Relaxed surfaces of PtTa7B8 (Pmmn)

Miller indices refer to the conventional cell with roughly a = 3.1 Å, b = 3.3 Å, c = 34.0 Å. A slab's termination, or an adsorbate's site, needn't be the most stable one. Unless it was free, the lattice is the bulk crystal's, which may come from another functional.

A (001) slab with O added as an adsorbate (B64OPt8Ta56), relaxed in r2SCAN with the first 112 atoms held:
129
Lattice="0 6.6082 0 -6.2993 -3.3041 0 0 0 47.3785" pbc="T T F"
Pt -3.15 0 6.131
Pt 0 0 6.131
Pt -3.15 3.304 6.131
Pt 0 3.304 6.131
Ta -4.724 -1.652 7.643
Ta -4.724 1.652 7.643
Ta -1.575 1.652 7.643
Ta -1.575 4.956 7.643
B -3.15 0 8.516
B 0 0 8.516
B -3.15 3.304 8.516
B 0 3.304 8.516
B -4.724 0 9.439
B -1.575 0 9.439
B -4.724 3.304 9.439
B -1.575 3.304 9.439
Ta -3.15 -1.652 10.199
Ta -3.15 1.652 10.199
Ta 0 1.652 10.199
Ta 0 4.956 10.199
Ta -4.724 0 12.046
Ta -1.575 0 12.046
Ta -4.724 3.304 12.046
Ta -1.575 3.304 12.046
B -3.15 -1.652 12.755
B -3.15 1.652 12.755
B 0 1.652 12.755
B 0 4.956 12.755
B -4.724 -1.652 13.725
B -4.724 1.652 13.725
B -1.575 1.652 13.725
B -1.575 4.956 13.725
Ta -3.15 0 14.613
Ta 0 0 14.613
Ta -3.15 3.304 14.613
Ta 0 3.304 14.613
B -4.724 -1.652 15.515
B -4.724 1.652 15.515
B -1.575 1.652 15.515
B -1.575 4.956 15.515
B -3.15 -1.652 16.486
B -3.15 1.652 16.486
B 0 1.652 16.486
B 0 4.956 16.486
Ta -4.724 0 17.204
Ta -1.575 0 17.204
Ta -4.724 3.304 17.204
Ta -1.575 3.304 17.204
Ta -3.15 -1.652 19.015
Ta -3.15 1.652 19.015
Ta 0 1.652 19.015
Ta 0 4.956 19.015
B -4.724 0 19.749
B -1.575 0 19.749
B -4.724 3.304 19.749
B -1.575 3.304 19.749
B -3.15 0 20.806
B 0 0 20.806
B -3.15 3.304 20.806
B 0 3.304 20.806
Ta -4.724 -1.652 21.534
Ta -4.724 1.652 21.534
Ta -1.575 1.652 21.534
Ta -1.575 4.956 21.534
Ta -3.15 0 23.345
Ta 0 0 23.345
Ta -3.15 3.304 23.345
Ta 0 3.304 23.345
B -4.724 -1.652 24.073
B -4.724 1.652 24.073
B -1.575 1.652 24.073
B -1.575 4.956 24.073
B -3.15 -1.652 25.13
B -3.15 1.652 25.13
B 0 1.652 25.13
B 0 4.956 25.13
Ta -4.724 0 25.864
Ta -1.575 0 25.864
Ta -4.724 3.304 25.864
Ta -1.575 3.304 25.864
Ta -3.15 -1.652 27.674
Ta -3.15 1.652 27.674
Ta 0 1.652 27.674
Ta 0 4.956 27.674
B -4.724 0 28.393
B -1.575 0 28.393
B -4.724 3.304 28.393
B -1.575 3.304 28.393
B -3.15 0 29.363
B 0 0 29.363
B -3.15 3.304 29.363
B 0 3.304 29.363
Ta -4.724 -1.652 30.266
Ta -4.724 1.652 30.266
Ta -1.575 1.652 30.266
Ta -1.575 4.956 30.266
B -3.15 0 31.154
B 0 0 31.154
B -3.15 3.304 31.154
B 0 3.304 31.154
B -4.724 0 32.124
B -1.575 0 32.124
B -4.724 3.304 32.124
B -1.575 3.304 32.124
Ta -3.15 -1.652 32.833
Ta -3.15 1.652 32.833
Ta 0 1.652 32.833
Ta 0 4.956 32.833
Ta -4.724 0 34.68
Ta -1.575 0 34.68
Ta -4.724 3.304 34.68
Ta -1.575 3.304 34.68
B -3.15 -1.652 35.432
B 0 1.634 35.442
B -3.15 1.652 35.432
B 0 4.974 35.442
B -4.734 -1.66 36.361
B -1.565 1.644 36.361
B -4.734 1.66 36.36
B -1.565 4.964 36.36
Ta -3.125 0 37.21
Ta -3.174 3.304 37.21
Ta 0 3.304 37.19
Ta 0 0 37.377
Pt -4.674 -1.518 38.7
Pt -4.673 1.518 38.7
Pt -1.625 1.786 38.7
Pt -1.626 4.822 38.7
O 0 0.001 39.302

A (001) slab with OH added as an adsorbate (B64HOPt8Ta56), relaxed in r2SCAN with the first 112 atoms held:
130
Lattice="0 6.6082 0 -6.2993 -3.3041 0 0 0 47.3785" pbc="T T F"
Pt -3.15 0 6.131
Pt 0 0 6.131
Pt -3.15 3.304 6.131
Pt 0 3.304 6.131
Ta -4.724 -1.652 7.643
Ta -4.724 1.652 7.643
Ta -1.575 1.652 7.643
Ta -1.575 4.956 7.643
B -3.15 0 8.516
B 0 0 8.516
B -3.15 3.304 8.516
B 0 3.304 8.516
B -4.724 0 9.439
B -1.575 0 9.439
B -4.724 3.304 9.439
B -1.575 3.304 9.439
Ta -3.15 -1.652 10.199
Ta -3.15 1.652 10.199
Ta 0 1.652 10.199
Ta 0 4.956 10.199
Ta -4.724 0 12.046
Ta -1.575 0 12.046
Ta -4.724 3.304 12.046
Ta -1.575 3.304 12.046
B -3.15 -1.652 12.755
B -3.15 1.652 12.755
B 0 1.652 12.755
B 0 4.956 12.755
B -4.724 -1.652 13.725
B -4.724 1.652 13.725
B -1.575 1.652 13.725
B -1.575 4.956 13.725
Ta -3.15 0 14.613
Ta 0 0 14.613
Ta -3.15 3.304 14.613
Ta 0 3.304 14.613
B -4.724 -1.652 15.515
B -4.724 1.652 15.515
B -1.575 1.652 15.515
B -1.575 4.956 15.515
B -3.15 -1.652 16.486
B -3.15 1.652 16.486
B 0 1.652 16.486
B 0 4.956 16.486
Ta -4.724 0 17.204
Ta -1.575 0 17.204
Ta -4.724 3.304 17.204
Ta -1.575 3.304 17.204
Ta -3.15 -1.652 19.015
Ta -3.15 1.652 19.015
Ta 0 1.652 19.015
Ta 0 4.956 19.015
B -4.724 0 19.749
B -1.575 0 19.749
B -4.724 3.304 19.749
B -1.575 3.304 19.749
B -3.15 0 20.806
B 0 0 20.806
B -3.15 3.304 20.806
B 0 3.304 20.806
Ta -4.724 -1.652 21.534
Ta -4.724 1.652 21.534
Ta -1.575 1.652 21.534
Ta -1.575 4.956 21.534
Ta -3.15 0 23.345
Ta 0 0 23.345
Ta -3.15 3.304 23.345
Ta 0 3.304 23.345
B -4.724 -1.652 24.073
B -4.724 1.652 24.073
B -1.575 1.652 24.073
B -1.575 4.956 24.073
B -3.15 -1.652 25.13
B -3.15 1.652 25.13
B 0 1.652 25.13
B 0 4.956 25.13
Ta -4.724 0 25.864
Ta -1.575 0 25.864
Ta -4.724 3.304 25.864
Ta -1.575 3.304 25.864
Ta -3.15 -1.652 27.674
Ta -3.15 1.652 27.674
Ta 0 1.652 27.674
Ta 0 4.956 27.674
B -4.724 0 28.393
B -1.575 0 28.393
B -4.724 3.304 28.393
B -1.575 3.304 28.393
B -3.15 0 29.363
B 0 0 29.363
B -3.15 3.304 29.363
B 0 3.304 29.363
Ta -4.724 -1.652 30.266
Ta -4.724 1.652 30.266
Ta -1.575 1.652 30.266
Ta -1.575 4.956 30.266
B -3.15 0 31.154
B 0 0 31.154
B -3.15 3.304 31.154
B 0 3.304 31.154
B -4.724 0 32.124
B -1.575 0 32.124
B -4.724 3.304 32.124
B -1.575 3.304 32.124
Ta -3.15 -1.652 32.833
Ta -3.15 1.652 32.833
Ta 0 1.652 32.833
Ta 0 4.956 32.833
Ta -4.724 0 34.68
Ta -1.575 0 34.68
Ta -4.724 3.304 34.68
Ta -1.575 3.304 34.68
B -3.149 1.652 35.425
B -0.001 1.652 35.438
B -3.148 4.956 35.438
B -0.001 4.956 35.425
B -4.723 1.652 36.348
B -1.569 1.652 36.348
B -1.582 4.956 36.349
B -4.724 -1.652 36.414
Ta -3.142 0.014 37.217
Ta -3.142 3.29 37.217
Ta -0.006 3.321 37.216
Ta -0.007 6.592 37.216
Pt -4.745 -1.653 38.741
Pt -4.725 1.652 38.749
Pt -1.602 1.652 38.718
Pt -1.532 4.956 38.722
O -4.683 -1.656 40.676
H -5.579 -1.66 41.038

A (001) slab with OH added as an adsorbate (B64HOPt8Ta56), relaxed in r2SCAN with the first 112 atoms held:
130
Lattice="0 6.6082 0 -6.2993 -3.3041 0 0 0 47.3785" pbc="T T F"
Pt -3.15 0 6.131
Pt 0 0 6.131
Pt -3.15 3.304 6.131
Pt 0 3.304 6.131
Ta -4.724 -1.652 7.643
Ta -4.724 1.652 7.643
Ta -1.575 1.652 7.643
Ta -1.575 4.956 7.643
B -3.15 0 8.516
B 0 0 8.516
B -3.15 3.304 8.516
B 0 3.304 8.516
B -4.724 0 9.439
B -1.575 0 9.439
B -4.724 3.304 9.439
B -1.575 3.304 9.439
Ta -3.15 -1.652 10.199
Ta -3.15 1.652 10.199
Ta 0 1.652 10.199
Ta 0 4.956 10.199
Ta -4.724 0 12.046
Ta -1.575 0 12.046
Ta -4.724 3.304 12.046
Ta -1.575 3.304 12.046
B -3.15 -1.652 12.755
B -3.15 1.652 12.755
B 0 1.652 12.755
B 0 4.956 12.755
B -4.724 -1.652 13.725
B -4.724 1.652 13.725
B -1.575 1.652 13.725
B -1.575 4.956 13.725
Ta -3.15 0 14.613
Ta 0 0 14.613
Ta -3.15 3.304 14.613
Ta 0 3.304 14.613
B -4.724 -1.652 15.515
B -4.724 1.652 15.515
B -1.575 1.652 15.515
B -1.575 4.956 15.515
B -3.15 -1.652 16.486
B -3.15 1.652 16.486
B 0 1.652 16.486
B 0 4.956 16.486
Ta -4.724 0 17.204
Ta -1.575 0 17.204
Ta -4.724 3.304 17.204
Ta -1.575 3.304 17.204
Ta -3.15 -1.652 19.015
Ta -3.15 1.652 19.015
Ta 0 1.652 19.015
Ta 0 4.956 19.015
B -4.724 0 19.749
B -1.575 0 19.749
B -4.724 3.304 19.749
B -1.575 3.304 19.749
B -3.15 0 20.806
B 0 0 20.806
B -3.15 3.304 20.806
B 0 3.304 20.806
Ta -4.724 -1.652 21.534
Ta -4.724 1.652 21.534
Ta -1.575 1.652 21.534
Ta -1.575 4.956 21.534
Ta -3.15 0 23.345
Ta 0 0 23.345
Ta -3.15 3.304 23.345
Ta 0 3.304 23.345
B -4.724 -1.652 24.073
B -4.724 1.652 24.073
B -1.575 1.652 24.073
B -1.575 4.956 24.073
B -3.15 -1.652 25.13
B -3.15 1.652 25.13
B 0 1.652 25.13
B 0 4.956 25.13
Ta -4.724 0 25.864
Ta -1.575 0 25.864
Ta -4.724 3.304 25.864
Ta -1.575 3.304 25.864
Ta -3.15 -1.652 27.674
Ta -3.15 1.652 27.674
Ta 0 1.652 27.674
Ta 0 4.956 27.674
B -4.724 0 28.393
B -1.575 0 28.393
B -4.724 3.304 28.393
B -1.575 3.304 28.393
B -3.15 0 29.363
B 0 0 29.363
B -3.15 3.304 29.363
B 0 3.304 29.363
Ta -4.724 -1.652 30.266
Ta -4.724 1.652 30.266
Ta -1.575 1.652 30.266
Ta -1.575 4.956 30.266
B -3.15 0 31.154
B 0 0 31.154
B -3.15 3.304 31.154
B 0 3.304 31.154
B -4.724 0 32.124
B -1.575 0 32.124
B -4.724 3.304 32.124
B -1.575 3.304 32.124
Ta -3.15 -1.652 32.833
Ta -3.15 1.652 32.833
Ta 0 1.652 32.833
Ta 0 4.956 32.833
Ta -4.724 0 34.68
Ta -1.575 0 34.68
Ta -4.724 3.304 34.68
Ta -1.575 3.304 34.68
B -3.15 1.66 35.43
B 0 1.66 35.431
B -3.15 4.948 35.43
B 0 4.948 35.431
B -4.725 -1.653 36.333
B -4.725 1.653 36.333
B -1.573 1.652 36.402
B -1.573 4.956 36.402
Ta -3.206 0 37.184
Ta -6.237 3.304 37.188
Ta -3.148 3.304 37.229
Ta -0.005 3.304 37.235
Pt -4.714 -1.639 38.733
Pt -4.714 1.639 38.733
Pt -1.585 1.56 38.71
Pt -1.585 5.048 38.71
O -1.555 0 40.232
H -2.422 0 40.659

A (001) slab with OH added as an adsorbate (B64HOPt8Ta56), relaxed in r2SCAN with the first 112 atoms held:
130
Lattice="0 6.6082 0 -6.2993 -3.3041 0 0 0 47.3785" pbc="T T F"
Pt -3.15 0 6.131
Pt 0 0 6.131
Pt -3.15 3.304 6.131
Pt 0 3.304 6.131
Ta -4.724 -1.652 7.643
Ta -4.724 1.652 7.643
Ta -1.575 1.652 7.643
Ta -1.575 4.956 7.643
B -3.15 0 8.516
B 0 0 8.516
B -3.15 3.304 8.516
B 0 3.304 8.516
B -4.724 0 9.439
B -1.575 0 9.439
B -4.724 3.304 9.439
B -1.575 3.304 9.439
Ta -3.15 -1.652 10.199
Ta -3.15 1.652 10.199
Ta 0 1.652 10.199
Ta 0 4.956 10.199
Ta -4.724 0 12.046
Ta -1.575 0 12.046
Ta -4.724 3.304 12.046
Ta -1.575 3.304 12.046
B -3.15 -1.652 12.755
B -3.15 1.652 12.755
B 0 1.652 12.755
B 0 4.956 12.755
B -4.724 -1.652 13.725
B -4.724 1.652 13.725
B -1.575 1.652 13.725
B -1.575 4.956 13.725
Ta -3.15 0 14.613
Ta 0 0 14.613
Ta -3.15 3.304 14.613
Ta 0 3.304 14.613
B -4.724 -1.652 15.515
B -4.724 1.652 15.515
B -1.575 1.652 15.515
B -1.575 4.956 15.515
B -3.15 -1.652 16.486
B -3.15 1.652 16.486
B 0 1.652 16.486
B 0 4.956 16.486
Ta -4.724 0 17.204
Ta -1.575 0 17.204
Ta -4.724 3.304 17.204
Ta -1.575 3.304 17.204
Ta -3.15 -1.652 19.015
Ta -3.15 1.652 19.015
Ta 0 1.652 19.015
Ta 0 4.956 19.015
B -4.724 0 19.749
B -1.575 0 19.749
B -4.724 3.304 19.749
B -1.575 3.304 19.749
B -3.15 0 20.806
B 0 0 20.806
B -3.15 3.304 20.806
B 0 3.304 20.806
Ta -4.724 -1.652 21.534
Ta -4.724 1.652 21.534
Ta -1.575 1.652 21.534
Ta -1.575 4.956 21.534
Ta -3.15 0 23.345
Ta 0 0 23.345
Ta -3.15 3.304 23.345
Ta 0 3.304 23.345
B -4.724 -1.652 24.073
B -4.724 1.652 24.073
B -1.575 1.652 24.073
B -1.575 4.956 24.073
B -3.15 -1.652 25.13
B -3.15 1.652 25.13
B 0 1.652 25.13
B 0 4.956 25.13
Ta -4.724 0 25.864
Ta -1.575 0 25.864
Ta -4.724 3.304 25.864
Ta -1.575 3.304 25.864
Ta -3.15 -1.652 27.674
Ta -3.15 1.652 27.674
Ta 0 1.652 27.674
Ta 0 4.956 27.674
B -4.724 0 28.393
B -1.575 0 28.393
B -4.724 3.304 28.393
B -1.575 3.304 28.393
B -3.15 0 29.363
B 0 0 29.363
B -3.15 3.304 29.363
B 0 3.304 29.363
Ta -4.724 -1.652 30.266
Ta -4.724 1.652 30.266
Ta -1.575 1.652 30.266
Ta -1.575 4.956 30.266
B -3.15 0 31.154
B 0 0 31.154
B -3.15 3.304 31.154
B 0 3.304 31.154
B -4.724 0 32.124
B -1.575 0 32.124
B -4.724 3.304 32.124
B -1.575 3.304 32.124
Ta -3.15 -1.652 32.833
Ta -3.15 1.652 32.833
Ta 0 1.652 32.833
Ta 0 4.956 32.833
Ta -4.724 0 34.68
Ta -1.575 0 34.68
Ta -4.724 3.304 34.68
Ta -1.575 3.304 34.68
B -0.001 1.631 35.449
B -3.152 1.658 35.426
B -3.152 4.95 35.426
B -0.001 4.977 35.449
B -4.738 -1.66 36.347
B -4.738 1.66 36.347
B -1.568 1.645 36.374
B -1.568 4.963 36.374
Ta -6.276 0 37.198
Ta -3.132 0 37.182
Ta -3.197 3.304 37.219
Ta -6.286 3.304 37.357
Pt -4.627 -1.487 38.726
Pt -4.627 1.487 38.726
Pt -1.632 1.813 38.682
Pt -1.632 4.795 38.682
O -0.375 0 39.491
H -6.007 3.304 40.195
